Relaxed point defects in Cd5TeSe4 (P3m1)

Each is one defect in a periodic cell, named by the atoms that it adds and removes. Nearby atoms may have rearranged, and its site needn't be the most stable one. Unless it was free, the lattice is the bulk crystal's, which may come from another functional.

One Se vacancy (Cd40Se31Te8, charge +2), relaxed in r2SCAN+rVV10:
79
Lattice="8.7477 0 0 4.3739 7.5757 0 0 0 35.7115" pbc="T T T"
Se 4.396 2.545 0.751
Se 8.769 2.556 0.813
Se 6.589 6.33 0.816
Se 10.965 6.336 0.833
Cd 4.352 2.502 3.315
Cd 8.724 2.977 3.325
Cd 6.947 6.059 3.327
Cd 10.517 6.06 3.339
Se 4.364 0.057 4.426
Se 2.234 3.736 4.427
Se 6.49 3.744 4.439
Cd 4.422 0.047 7.124
Cd 2.246 3.814 7.123
Cd 6.553 3.802 7.126
Se 4.386 2.534 7.888
Se 8.765 2.623 7.879
Se 6.642 6.299 7.879
Se 10.938 6.318 7.871
Cd 0.057 0.049 8.117
Cd 4.337 2.488 10.579
Cd 8.725 2.612 10.608
Cd 6.63 6.241 10.606
Cd 10.838 6.244 10.593
Se 4.373 7.573 11.149
Se 4.371 0.005 11.391
Se 2.2 3.768 11.388
Se 6.515 3.758 11.37
Cd 0.025 0.022 13.934
Cd 4.404 0.03 14.079
Cd 2.222 3.809 14.078
Cd 6.584 3.809 14.061
Se 8.762 2.512 14.746
Se 6.553 6.337 14.747
Se 4.393 2.539 14.815
Se 10.972 6.337 14.76
Cd 8.716 2.487 17.432
Cd 6.518 6.294 17.432
Cd 10.919 6.295 17.442
Cd 4.346 2.501 17.487
Se 6.556 3.782 18.219
Se 10.908 3.78 18.215
Se 8.731 7.55 18.215
Se 13.108 7.565 18.237
Cd 0.031 0.031 20.895
Cd 4.403 0.027 20.874
Cd 2.212 3.82 20.875
Cd 6.591 3.819 20.878
Se 4.386 2.541 21.676
Se 8.761 2.545 21.689
Se 6.578 6.328 21.689
Se 10.948 6.33 21.685
Cd 4.328 2.494 24.3
Cd 8.703 2.503 24.31
Cd 6.522 6.28 24.31
Cd 10.887 6.28 24.308
Te 6.525 3.767 25.437
Te 10.906 3.768 25.436
Te 8.718 7.56 25.436
Te 13.092 7.559 25.42
Cd 0.044 0.036 28.193
Cd 4.416 0.038 28.212
Cd 2.23 3.823 28.212
Cd 6.607 3.825 28.213
Se 4.399 2.547 29.083
Se 8.773 2.539 29.084
Se 6.58 6.337 29.083
Se 10.964 6.337 29.078
Cd 4.309 2.471 31.665
Cd 8.689 2.461 31.666
Cd 6.489 6.271 31.665
Cd 10.895 6.274 31.658
Te 6.517 3.753 32.816
Te 10.885 3.76 32.818
Te 8.709 7.528 32.819
Te 13.081 7.543 32.887
Cd 6.593 3.823 35.549
Cd 0.05 0.043 35.624
Cd 4.432 0.042 35.554
Cd 2.243 3.837 35.553

One Se vacancy (Cd40Se31Te8, charge -2), relaxed in r2SCAN+rVV10:
79
Lattice="8.7477 0 0 4.3739 7.5757 0 0 0 35.7115" pbc="T T T"
Se 4.319 2.556 0.712
Se 6.527 6.311 0.742
Se 10.931 6.266 0.71
Se 8.704 2.527 0.776
Cd 4.311 2.49 3.343
Cd 10.884 6.26 3.342
Cd 8.701 2.49 3.397
Cd 6.493 6.271 3.368
Se 8.716 7.551 4.224
Se 6.516 3.761 4.251
Se 10.906 3.766 4.265
Se 13.075 7.549 4.255
Cd 0.024 0.021 6.9
Cd 4.401 0.019 6.875
Cd 2.215 3.814 6.911
Cd 6.579 3.812 6.897
Se 4.382 2.524 7.765
Se 8.753 2.535 7.763
Se 6.572 6.324 7.76
Se 10.94 6.326 7.768
Cd 4.35 2.5 10.428
Cd 8.721 2.504 10.427
Cd 6.536 6.292 10.424
Cd 10.907 6.294 10.431
Se 6.55 3.781 11.281
Se 10.927 3.78 11.28
Se 8.737 7.567 11.286
Se 13.113 7.568 11.28
Cd 0.026 0.03 13.949
Cd 2.223 3.818 13.948
Cd 6.59 3.813 13.949
Cd 4.41 0.031 13.954
Se 4.39 2.54 14.814
Se 8.766 2.543 14.8
Se 6.577 6.329 14.792
Se 10.95 6.327 14.815
Cd 4.345 2.495 17.487
Cd 8.733 2.508 17.47
Cd 6.541 6.293 17.459
Cd 10.904 6.286 17.488
Se 6.556 3.783 18.314
Se 4.371 7.569 18.314
Se 8.733 7.562 18.349
Se 2.181 3.778 18.351
Cd 0.062 0.03 20.981
Cd 4.391 0.024 21.029
Cd 2.25 3.832 21.028
Cd 6.605 3.842 20.98
Se 8.774 2.548 21.829
Se 10.976 6.356 21.837
Se 4.427 2.549 21.852
Se 6.567 6.323 21.913
Cd 4.499 2.53 24.525
Cd 8.667 2.471 24.474
Cd 11.046 6.391 24.505
Cd 6.45 6.228 24.593
Te 2.214 3.793 25.479
Te 8.745 7.537 25.517
Te 8.778 0.069 25.841
Te 6.634 3.76 25.853
Cd 2.604 4.009 28.251
Cd 8.644 7.491 28.371
Cd 8.849 0.537 28.764
Cd 7.065 3.625 28.786
Se 4.497 2.468 29.15
Se 6.45 6.25 29.12
Se 10.968 6.418 29.139
Cd 8.728 2.528 30.802
Cd 4.312 2.399 31.795
Cd 6.257 6.125 31.759
Cd 10.883 6.269 31.78
Te 8.625 0.219 32.743
Te 6.654 3.557 32.748
Te 10.753 3.654 32.654
Te 8.573 7.409 32.84
Cd 8.746 0.031 35.519
Cd 6.551 3.81 35.514
Cd 10.865 3.763 35.458
Cd 4.39 0.025 35.602

One Se vacancy (Cd40Se31Te8, charge +1, atomic moments summing to 0.3 μB), relaxed in r2SCAN+rVV10:
79
Lattice="8.7477 0 0 4.3739 7.5757 0 0 0 35.7115" pbc="T T T"
Se 4.381 2.534 0.8
Se 8.757 2.527 0.826
Se 6.564 6.328 0.829
Se 10.952 6.327 0.844
Cd 4.332 2.489 3.403
Cd 8.726 2.615 3.425
Cd 6.639 6.231 3.429
Cd 10.952 6.312 3.467
Se 2.188 3.79 4.336
Se 8.758 7.561 4.336
Se 6.517 3.753 4.354
Cd 4.43 0.058 6.987
Cd 2.266 3.812 6.985
Cd 6.534 3.785 6.991
Cd 0.077 0.058 7.762
Se 10.946 6.318 7.839
Se 4.381 2.526 7.877
Se 8.767 2.641 7.852
Se 6.658 6.283 7.852
Cd 4.332 2.486 10.541
Cd 8.722 2.581 10.55
Cd 6.601 6.246 10.549
Cd 10.866 6.261 10.527
Se 4.375 7.572 11.18
Se 2.188 3.778 11.359
Se 6.522 3.758 11.353
Se 8.745 7.566 11.36
Cd 0.033 0.021 13.887
Cd 4.411 0.024 14.029
Cd 2.223 3.812 14.029
Cd 6.592 3.809 14.023
Se 4.393 2.536 14.801
Se 8.767 2.512 14.752
Se 6.561 6.335 14.753
Se 10.976 6.336 14.763
Cd 8.712 2.486 17.418
Cd 6.517 6.29 17.419
Cd 10.913 6.29 17.426
Cd 4.339 2.496 17.461
Se 6.549 3.777 18.226
Se 10.907 3.776 18.226
Se 8.729 7.55 18.226
Se 13.105 7.562 18.243
Cd 0.031 0.032 20.895
Cd 4.402 0.029 20.88
Cd 2.21 3.823 20.88
Cd 6.591 3.821 20.88
Se 4.385 2.544 21.69
Se 8.759 2.545 21.703
Se 6.576 6.329 21.704
Se 10.947 6.332 21.701
Cd 4.329 2.499 24.32
Cd 8.703 2.499 24.333
Cd 6.518 6.285 24.333
Cd 10.884 6.282 24.331
Te 6.524 3.77 25.457
Te 10.907 3.77 25.458
Te 8.716 7.566 25.458
Te 13.086 7.557 25.452
Cd 0.032 0.035 28.244
Cd 4.406 0.037 28.25
Cd 2.22 3.822 28.25
Cd 6.593 3.822 28.25
Se 4.389 2.546 29.106
Se 8.763 2.544 29.102
Se 6.575 6.333 29.099
Se 10.95 6.333 29.1
Cd 4.322 2.49 31.717
Cd 8.697 2.487 31.711
Cd 6.519 6.277 31.708
Cd 10.897 6.28 31.71
Te 6.53 3.767 32.867
Te 10.892 3.767 32.866
Te 8.718 7.547 32.864
Te 13.098 7.554 32.873
Cd 0.021 0.021 35.645
Cd 4.412 0.025 35.639
Cd 2.22 3.823 35.64
Cd 6.584 3.814 35.641

One Se vacancy (Cd40Se31Te8, charge -1, atomic moments summing to 0.5 μB), relaxed in r2SCAN+rVV10:
79
Lattice="8.7477 0 0 4.3739 7.5757 0 0 0 35.7115" pbc="T T T"
Se 4.325 2.558 0.709
Se 6.519 6.308 0.729
Se 10.935 6.271 0.707
Se 8.712 2.528 0.778
Cd 4.309 2.491 3.34
Cd 10.881 6.26 3.339
Cd 8.692 2.486 3.4
Cd 6.49 6.267 3.355
Se 8.711 7.55 4.229
Se 6.51 3.762 4.259
Se 10.9 3.764 4.266
Se 13.074 7.544 4.261
Cd 0.023 0.02 6.899
Cd 4.4 0.022 6.872
Cd 2.214 3.813 6.904
Cd 6.58 3.812 6.898
Se 4.381 2.526 7.775
Se 8.753 2.534 7.775
Se 6.572 6.324 7.772
Se 10.938 6.324 7.776
Cd 4.346 2.499 10.427
Cd 8.719 2.503 10.427
Cd 6.533 6.29 10.425
Cd 10.904 6.292 10.427
Se 6.548 3.78 11.289
Se 10.925 3.78 11.288
Se 8.736 7.566 11.293
Se 13.11 7.567 11.288
Cd 0.027 0.031 13.95
Cd 2.223 3.819 13.949
Cd 4.41 0.03 13.953
Cd 6.591 3.814 13.95
Se 4.39 2.539 14.817
Se 8.766 2.543 14.804
Se 6.577 6.33 14.796
Se 10.95 6.327 14.819
Cd 4.348 2.496 17.491
Cd 8.736 2.511 17.475
Cd 6.546 6.297 17.463
Cd 10.906 6.29 17.492
Se 2.185 3.781 18.349
Se 6.559 3.785 18.31
Se 4.374 7.571 18.31
Se 8.737 7.565 18.355
Cd 0.065 0.029 20.979
Cd 4.396 0.022 21.039
Cd 2.253 3.831 21.03
Cd 6.609 3.84 20.979
Se 4.431 2.549 21.844
Se 8.778 2.547 21.818
Se 10.982 6.354 21.834
Se 6.569 6.32 21.905
Cd 4.502 2.537 24.521
Cd 8.682 2.48 24.466
Cd 11.05 6.393 24.506
Cd 6.465 6.236 24.595
Te 2.222 3.799 25.475
Te 8.755 7.548 25.509
Te 8.787 0.078 25.828
Te 6.643 3.76 25.835
Cd 2.661 4.048 28.237
Cd 8.632 7.494 28.355
Cd 8.811 0.515 28.755
Cd 7.041 3.592 28.763
Se 6.448 6.242 29.123
Se 10.956 6.432 29.149
Se 4.498 2.462 29.155
Cd 8.695 2.506 30.833
Cd 4.298 2.398 31.805
Cd 6.275 6.136 31.768
Cd 10.875 6.258 31.795
Te 10.741 3.647 32.649
Te 8.622 0.206 32.728
Te 6.637 3.562 32.737
Te 8.579 7.414 32.845
Cd 8.742 0.039 35.515
Cd 6.562 3.802 35.515
Cd 10.871 3.768 35.456
Cd 4.387 0.024 35.61

One Te vacancy (Cd40Se32Te7, charge +2), relaxed in r2SCAN+rVV10:
79
Lattice="8.7477 0 0 4.3739 7.5757 0 0 0 35.7115" pbc="T T T"
Cd 4.41 0.048 0.159
Cd 2.241 3.811 0.161
Cd 6.56 3.799 0.171
Se 4.386 2.537 0.933
Se 8.768 2.626 0.939
Se 6.641 6.293 0.93
Se 10.925 6.315 0.908
Cd 0.052 0.047 1.136
Cd 4.335 2.489 3.628
Cd 10.833 6.246 3.633
Cd 8.725 2.606 3.667
Cd 6.624 6.237 3.658
Se 4.369 7.568 4.188
Se 4.367 0.005 4.434
Se 2.199 3.772 4.431
Se 6.515 3.756 4.42
Cd 0.027 0.023 6.974
Cd 4.407 0.033 7.125
Cd 2.224 3.813 7.123
Cd 6.586 3.812 7.114
Se 8.765 2.513 7.79
Se 6.556 6.341 7.793
Se 10.975 6.34 7.806
Se 4.393 2.541 7.862
Cd 4.345 2.503 10.535
Cd 8.719 2.49 10.477
Cd 6.519 6.296 10.48
Cd 10.921 6.3 10.488
Se 6.557 3.783 11.257
Se 10.908 3.784 11.256
Se 8.732 7.552 11.256
Se 13.109 7.568 11.28
Cd 0.034 0.034 13.936
Cd 4.406 0.026 13.914
Cd 2.217 3.82 13.913
Cd 6.596 3.82 13.914
Se 4.392 2.542 14.71
Se 8.766 2.548 14.724
Se 6.581 6.329 14.723
Se 10.952 6.33 14.72
Cd 4.334 2.494 17.345
Cd 8.707 2.499 17.357
Cd 6.526 6.278 17.356
Cd 10.892 6.28 17.353
Se 6.535 3.769 18.192
Se 10.914 3.77 18.188
Se 8.725 7.561 18.185
Se 13.099 7.559 18.172
Cd 0.04 0.036 20.779
Cd 4.411 0.038 20.797
Cd 2.226 3.82 20.8
Cd 6.6 3.822 20.805
Se 10.959 6.336 21.65
Se 4.394 2.545 21.665
Se 8.77 2.537 21.663
Se 6.577 6.336 21.658
Cd 8.698 2.459 24.247
Cd 6.501 6.275 24.241
Cd 10.902 6.282 24.23
Cd 4.31 2.475 24.25
Te 6.525 3.755 25.379
Te 10.888 3.772 25.393
Te 8.717 7.53 25.398
Te 13.089 7.538 25.463
Cd 4.434 0.01 28.136
Cd 6.592 3.811 28.113
Cd 2.228 3.85 28.13
Cd 0.03 0.015 28.205
Se 4.387 2.534 29.008
Se 8.766 2.539 29.086
Se 6.582 6.311 29.103
Se 10.95 6.325 29.177
Cd 4.401 2.535 31.558
Cd 8.76 2.912 31.601
Cd 6.902 6.058 31.621
Cd 10.505 6.079 31.702
Te 4.295 0.111 32.987
Te 2.264 3.696 32.989
Te 6.524 3.704 33.004

One Te vacancy (Cd40Se32Te7, charge -2), relaxed in r2SCAN+rVV10:
79
Lattice="8.7477 0 0 4.3739 7.5757 0 0 0 35.7115" pbc="T T T"
Se 4.39 2.56 0.76
Se 8.752 2.596 0.757
Se 6.568 6.382 0.782
Se 10.943 6.367 0.776
Cd 4.339 2.503 3.4
Cd 8.709 2.517 3.397
Cd 6.523 6.299 3.42
Cd 10.898 6.296 3.415
Se 8.727 0.008 4.298
Se 6.54 3.787 4.297
Se 10.919 3.783 4.296
Se 8.73 7.574 4.305
Cd 0.03 0.032 6.952
Cd 4.406 0.027 6.958
Cd 2.218 3.814 6.951
Cd 6.593 3.815 6.952
Se 4.388 2.539 7.822
Se 8.762 2.54 7.827
Se 6.573 6.327 7.822
Se 10.95 6.326 7.824
Cd 4.346 2.491 10.487
Cd 8.718 2.491 10.494
Cd 6.531 6.287 10.488
Cd 10.904 6.285 10.49
Se 2.177 3.771 11.34
Se 6.546 3.773 11.34
Se 8.735 7.56 11.359
Se 13.108 7.556 11.357
Cd 4.407 0.013 14.045
Cd 2.23 3.797 14.019
Cd 6.579 3.803 14.02
Cd 4.409 7.57 14.043
Se 8.763 2.526 14.827
Se 4.391 2.525 14.889
Se 6.583 6.301 14.883
Se 10.949 6.299 14.875
Cd 8.735 2.499 17.51
Cd 4.359 2.471 17.596
Cd 6.56 6.214 17.593
Cd 10.907 6.217 17.578
Se 4.372 7.543 18.277
Se 2.173 3.717 18.438
Se 6.578 3.712 18.441
Se 8.75 7.521 18.37
Cd 4.412 7.568 20.951
Cd 8.822 7.508 21.091
Cd 2.15 3.657 21.183
Cd 6.713 3.678 21.193
Se 4.418 2.454 21.85
Se 11.008 6.224 21.811
Se 6.577 6.259 21.766
Se 8.785 2.33 22.159
Cd 5.885 6.378 24.417
Cd 11.693 6.409 24.492
Cd 4.365 2.304 24.588
Cd 8.71 1.628 25.148
Te 8.809 7.192 25.247
Te 6.646 3.717 25.321
Te 10.853 3.727 25.344
Cd 8.637 0.442 27.674
Cd 4.37 0.08 28.017
Cd 11.01 3.949 28.126
Cd 6.577 4.008 28.087
Se 11.02 6.512 28.917
Se 6.393 6.584 28.856
Se 4.415 2.588 29.008
Se 8.756 2.793 29.09
Cd 6.467 6.409 31.455
Cd 10.949 6.368 31.513
Cd 4.287 2.501 31.615
Cd 8.631 2.641 31.674
Te 8.723 7.543 32.748
Te 8.718 0.097 32.794
Te 6.431 3.929 32.78
Te 10.899 3.874 32.785
Cd 4.402 0.054 35.543
Cd 8.771 0.075 35.581
Cd 2.232 3.862 35.569
Cd 6.576 3.879 35.568

One Te vacancy (Cd40Se32Te7, charge +1, atomic moments summing to 0.3 μB), relaxed in r2SCAN+rVV10:
79
Lattice="8.7477 0 0 4.3739 7.5757 0 0 0 35.7115" pbc="T T T"
Cd 6.522 3.778 0.012
Cd 0.063 0.054 0.789
Se 10.933 6.315 0.848
Se 4.364 2.522 0.892
Se 8.762 2.638 0.866
Se 6.646 6.281 0.862
Cd 10.865 6.264 3.54
Cd 4.327 2.487 3.56
Cd 8.721 2.576 3.564
Cd 6.593 6.248 3.56
Se 4.371 7.571 4.213
Se 2.184 3.78 4.378
Se 6.522 3.759 4.367
Se 8.74 7.565 4.376
Cd 0.032 0.023 6.925
Cd 4.409 0.028 7.05
Cd 6.597 3.814 7.042
Cd 2.223 3.816 7.051
Se 4.395 2.54 7.825
Se 8.768 2.516 7.789
Se 6.562 6.337 7.79
Se 10.972 6.339 7.798
Cd 4.343 2.501 10.488
Cd 8.715 2.491 10.46
Cd 6.521 6.293 10.46
Cd 10.914 6.294 10.467
Se 6.551 3.78 11.266
Se 10.912 3.779 11.265
Se 8.731 7.557 11.265
Se 13.107 7.566 11.283
Cd 0.033 0.033 13.937
Cd 4.405 0.027 13.922
Cd 2.214 3.822 13.922
Cd 6.594 3.821 13.922
Se 4.389 2.543 14.734
Se 8.763 2.546 14.749
Se 6.578 6.33 14.749
Se 10.95 6.331 14.747
Cd 4.336 2.496 17.378
Cd 8.709 2.494 17.393
Cd 6.522 6.283 17.393
Cd 10.895 6.283 17.391
Se 6.536 3.771 18.222
Se 10.915 3.771 18.22
Se 8.725 7.564 18.221
Se 13.099 7.559 18.227
Cd 0.032 0.027 20.861
Cd 4.406 0.034 20.852
Cd 2.222 3.815 20.851
Cd 6.589 3.814 20.853
Se 4.388 2.54 21.712
Se 8.763 2.542 21.696
Se 6.58 6.325 21.697
Se 10.947 6.325 21.698
Cd 4.324 2.489 24.324
Cd 8.705 2.509 24.304
Cd 6.539 6.267 24.305
Cd 10.89 6.276 24.307
Te 13.106 7.559 25.417
Te 6.532 3.762 25.469
Te 10.9 3.769 25.476
Te 8.723 7.549 25.477
Cd 0.007 0.002 28.186
Cd 6.593 3.805 28.25
Cd 4.408 0.02 28.258
Cd 2.22 3.814 28.258
Se 4.386 2.53 29.129
Se 8.759 2.494 29.131
Se 6.546 6.327 29.131
Se 10.957 6.325 29.158
Cd 4.31 2.479 31.731
Cd 8.715 2.465 31.728
Cd 6.521 6.276 31.729
Cd 11.138 6.427 31.779
Te 6.521 3.743 32.915
Te 10.898 3.824 32.867
Te 8.762 7.516 32.872
Cd 4.417 0.059 35.691
Cd 2.258 3.81 35.684

One Te vacancy (Cd40Se32Te7, charge -1, atomic moments summing to 0.5 μB), relaxed in r2SCAN+rVV10:
79
Lattice="8.7477 0 0 4.3739 7.5757 0 0 0 35.7115" pbc="T T T"
Se 4.38 2.574 0.756
Se 8.747 2.607 0.762
Se 6.564 6.386 0.781
Se 10.938 6.377 0.775
Cd 4.338 2.513 3.4
Cd 8.71 2.526 3.404
Cd 6.522 6.308 3.422
Cd 10.898 6.306 3.417
Se 4.355 0.007 4.301
Se 8.726 0.015 4.298
Se 6.538 3.794 4.298
Se 10.919 3.792 4.295
Cd 2.216 3.815 6.949
Cd 0.028 0.031 6.952
Cd 4.403 0.028 6.953
Cd 6.59 3.816 6.951
Se 4.386 2.539 7.816
Se 8.76 2.54 7.823
Se 6.572 6.328 7.819
Se 10.948 6.326 7.819
Cd 4.349 2.492 10.479
Cd 8.722 2.491 10.489
Cd 6.534 6.287 10.484
Cd 10.908 6.286 10.485
Se 2.181 3.771 11.334
Se 6.548 3.772 11.334
Se 8.738 7.56 11.349
Se 4.363 7.556 11.351
Cd 4.408 0.006 14.032
Cd 2.233 3.786 14.01
Cd 6.58 3.789 14.011
Cd 4.409 7.564 14.035
Se 8.765 2.518 14.824
Se 4.392 2.514 14.892
Se 6.585 6.292 14.867
Se 10.95 6.29 14.864
Cd 8.737 2.488 17.501
Cd 4.365 2.457 17.594
Cd 6.568 6.203 17.565
Cd 10.91 6.208 17.556
Se 4.379 7.528 18.265
Se 2.176 3.711 18.431
Se 6.583 3.706 18.437
Se 8.755 7.506 18.379
Cd 4.405 7.548 20.924
Cd 8.809 7.496 21.088
Cd 2.15 3.657 21.157
Cd 6.704 3.667 21.173
Se 4.41 2.445 21.841
Se 6.56 6.244 21.799
Se 11.003 6.22 21.839
Se 8.783 2.316 22.134
Cd 4.361 2.324 24.549
Cd 5.992 6.388 24.457
Cd 11.584 6.419 24.519
Cd 8.732 1.63 25.024
Te 6.654 3.697 25.33
Te 8.783 7.227 25.286
Te 10.847 3.721 25.356
Cd 8.686 0.403 27.764
Cd 4.372 0.11 28.058
Cd 6.548 3.99 28.095
Cd 11.019 3.951 28.142
Se 11.014 6.511 28.92
Se 6.415 6.559 28.869
Se 4.405 2.6 29.038
Se 8.749 2.787 29.06
Cd 6.463 6.422 31.486
Cd 10.952 6.39 31.531
Cd 4.298 2.526 31.655
Cd 8.644 2.627 31.662
Te 8.719 0.105 32.807
Te 6.461 3.932 32.776
Te 10.89 3.888 32.778
Te 8.721 7.558 32.751
Cd 4.395 0.064 35.556
Cd 8.767 0.086 35.602
Cd 6.573 3.884 35.571
Cd 10.966 3.873 35.571

One Cd vacancy (Cd39Se32Te8, charge -2), relaxed in r2SCAN+rVV10:
79
Lattice="8.7477 0 0 4.3739 7.5757 0 0 0 35.7115" pbc="T T T"
Se 4.403 2.539 0.814
Se 8.776 2.55 0.82
Se 6.589 6.336 0.824
Se 10.957 6.34 0.816
Cd 4.342 2.49 3.438
Cd 8.715 2.493 3.442
Cd 6.528 6.281 3.446
Cd 10.9 6.282 3.439
Se 6.546 3.77 4.332
Se 10.923 3.772 4.33
Se 8.734 7.559 4.335
Se 13.106 7.56 4.333
Cd 0.037 0.03 6.978
Cd 4.411 0.029 6.98
Cd 2.224 3.817 6.976
Cd 6.599 3.816 6.978
Se 4.394 2.54 7.836
Se 8.768 2.54 7.84
Se 6.58 6.327 7.837
Se 10.955 6.327 7.837
Cd 4.343 2.503 10.504
Cd 8.717 2.501 10.509
Cd 6.528 6.288 10.506
Cd 10.905 6.288 10.505
Se 6.545 3.778 11.338
Se 10.921 3.778 11.338
Se 8.733 7.566 11.33
Se 13.106 7.565 11.338
Cd 0.024 0.022 14.037
Cd 4.401 0.024 14.024
Cd 2.219 3.813 14.036
Cd 6.584 3.811 14.036
Se 4.387 2.531 14.836
Se 8.762 2.538 14.82
Se 6.575 6.326 14.826
Se 10.943 6.326 14.835
Cd 8.729 2.508 17.544
Cd 4.347 2.487 17.564
Cd 6.541 6.293 17.551
Cd 10.897 6.294 17.562
Se 6.549 3.775 18.306
Se 10.926 3.777 18.322
Se 13.109 7.568 18.301
Se 8.73 7.559 18.37
Cd 8.778 0.104 21.045
Cd 6.658 3.778 21.053
Cd 10.87 3.759 21.077
Cd 8.733 7.569 21.146
Se 4.381 2.547 21.775
Se 6.518 6.296 21.848
Se 10.96 6.31 21.78
Se 8.747 2.531 21.953
Cd 4.418 2.541 24.519
Cd 11.041 6.303 24.526
Cd 6.155 6.101 24.648
Te 8.667 0.486 25.261
Te 6.898 3.507 25.262
Te 10.813 3.694 25.323
Te 8.626 7.456 25.366
Cd 8.771 0.079 27.977
Cd 6.618 3.795 27.986
Cd 2.297 3.858 28.043
Cd 4.411 0.029 28.115
Se 6.537 6.313 28.993
Se 4.425 2.543 29.063
Se 8.809 2.576 29.056
Se 10.98 6.353 29.055
Cd 4.339 2.481 31.643
Cd 8.705 2.491 31.62
Cd 6.488 6.26 31.576
Cd 10.907 6.278 31.636
Te 6.54 3.771 32.849
Te 10.912 3.765 32.85
Te 8.704 7.529 32.821
Te 13.106 7.561 32.852
Cd 0.049 0.04 35.616
Cd 4.417 0.035 35.587
Cd 2.239 3.83 35.612
Cd 6.608 3.83 35.613

One Cd vacancy (Cd39Se32Te8, charge -1, atomic moments summing to 0.6 μB), relaxed in r2SCAN+rVV10:
79
Lattice="8.7477 0 0 4.3739 7.5757 0 0 0 35.7115" pbc="T T T"
Se 4.401 2.538 0.812
Se 8.775 2.549 0.815
Se 6.59 6.336 0.82
Se 10.956 6.338 0.813
Cd 4.346 2.493 3.451
Cd 8.72 2.496 3.453
Cd 6.533 6.284 3.458
Cd 10.905 6.285 3.452
Se 6.55 3.772 4.325
Se 10.926 3.774 4.323
Se 8.737 7.562 4.327
Se 13.11 7.562 4.325
Cd 0.036 0.029 6.976
Cd 4.41 0.028 6.979
Cd 2.223 3.815 6.974
Cd 6.598 3.815 6.976
Se 4.393 2.539 7.829
Se 8.768 2.539 7.833
Se 6.58 6.326 7.83
Se 10.955 6.326 7.829
Cd 4.344 2.503 10.491
Cd 8.719 2.502 10.497
Cd 6.53 6.29 10.492
Cd 10.905 6.289 10.491
Se 6.546 3.779 11.334
Se 10.923 3.779 11.337
Se 8.734 7.566 11.331
Se 13.107 7.565 11.335
Cd 0.023 0.02 14.014
Cd 4.4 0.023 14.008
Cd 2.219 3.813 14.017
Cd 6.582 3.811 14.013
Se 4.386 2.53 14.842
Se 8.759 2.536 14.817
Se 6.572 6.323 14.832
Se 10.943 6.325 14.841
Cd 4.349 2.486 17.535
Cd 8.723 2.504 17.503
Cd 6.532 6.287 17.522
Cd 10.899 6.295 17.533
Se 6.552 3.773 18.32
Se 10.922 3.775 18.312
Se 13.109 7.572 18.316
Se 8.726 7.555 18.367
Cd 8.795 0.151 21.009
Cd 10.844 3.743 21.008
Cd 6.706 3.773 21.014
Cd 8.728 7.563 21.081
Se 4.385 2.549 21.724
Se 10.97 6.307 21.735
Se 6.515 6.295 21.843
Se 8.76 2.541 22.033
Cd 4.362 2.465 24.371
Cd 10.992 6.276 24.389
Cd 6.193 6.141 24.553
Te 8.664 0.454 25.287
Te 6.808 3.546 25.296
Te 10.828 3.681 25.382
Te 8.676 7.465 25.417
Cd 0.042 0.069 28.037
Cd 6.617 3.82 28.06
Cd 4.419 0.033 28.207
Cd 2.246 3.831 28.166
Se 6.555 6.328 29.018
Se 4.425 2.557 29.063
Se 8.781 2.561 29.08
Se 10.995 6.349 29.056
Cd 6.504 6.271 31.626
Cd 4.345 2.49 31.674
Cd 8.71 2.494 31.677
Cd 10.915 6.281 31.665
Te 8.716 7.538 32.821
Te 6.54 3.778 32.855
Te 10.921 3.772 32.852
Te 13.11 7.558 32.857
Cd 0.046 0.037 35.649
Cd 4.415 0.034 35.618
Cd 2.237 3.828 35.644
Cd 6.604 3.828 35.647

One interstitial Se atom (Cd40Se33Te8, charge -2), loosely relaxed in r2SCAN+rVV10:
81
Lattice="8.7477 0 0 4.3739 7.5757 0 0 0 35.7115" pbc="T T T"
Cd 0.025 0.038 0.024
Cd 6.663 3.871 0.197
Se 8.846 2.545 0.939
Se 4.401 2.556 0.935
Se 6.611 6.412 0.94
Se 10.966 6.347 0.965
Cd 4.308 2.474 3.53
Cd 8.714 2.476 3.535
Cd 6.511 6.283 3.537
Cd 10.876 6.267 3.564
Se 6.532 3.761 4.376
Se 10.906 3.761 4.417
Se 13.089 7.548 4.408
Se 8.715 7.553 4.417
Cd 0.059 0.045 7.023
Cd 4.417 0.045 7.032
Cd 2.237 3.825 7.032
Cd 6.611 3.828 6.998
Se 10.968 6.342 7.837
Se 4.41 2.555 7.858
Se 8.776 2.554 7.856
Se 6.593 6.333 7.858
Cd 4.33 2.496 10.497
Cd 8.718 2.499 10.496
Cd 6.526 6.292 10.498
Cd 10.898 6.288 10.466
Se 6.54 3.774 11.268
Se 10.916 3.789 11.3
Se 8.738 7.56 11.299
Se 13.095 7.56 11.29
Cd 6.596 3.819 13.922
Cd 4.465 0.016 13.962
Cd 8.749 0.015 13.952
Cd 10.978 3.886 13.962
Se 4.394 2.549 14.678
Se 8.779 2.551 14.658
Se 6.59 6.339 14.652
Se 10.966 6.344 14.881
Cd 4.366 2.511 17.343
Cd 8.734 2.502 17.323
Cd 6.543 6.299 17.317
Cd 10.914 6.289 17.645
Se 0.055 0.024 18.142
Se 6.567 3.787 18.106
Se 4.306 0.027 18.154
Se 2.182 3.706 18.158
Cd 6.544 3.773 20.782
Cd 0.136 0.079 20.873
Cd 4.274 0.104 20.884
Cd 2.221 3.662 20.891
Se 10.936 6.319 20.922
Se 8.704 2.551 21.691
Se 6.566 6.251 21.685
Se 4.41 2.547 21.766
Cd 11.113 6.441 23.506
Cd 8.664 2.546 24.448
Cd 6.557 6.146 24.426
Cd 4.019 2.316 24.62
Te 10.802 4.163 25.019
Te 8.986 7.267 25.045
Te 13.01 7.474 25.166
Te 6.39 3.646 25.643
Se 2.289 1.338 27.002
Cd 4.32 0.147 28.215
Cd 2.279 3.686 28.214
Cd 0.216 0.139 28.254
Cd 6.669 3.878 28.48
Se 10.981 6.345 28.893
Se 4.54 2.626 29.395
Se 8.743 2.595 29.412
Se 6.613 6.301 29.432
Cd 10.937 6.316 31.493
Cd 4.177 2.399 31.921
Cd 8.583 2.51 31.957
Cd 6.481 6.08 31.973
Te 10.818 3.887 32.946
Te 8.756 7.41 32.948
Te 13.058 7.507 32.987
Te 6.391 3.626 33.204
Cd 4.472 0.065 35.694
Cd 2.275 3.872 35.695
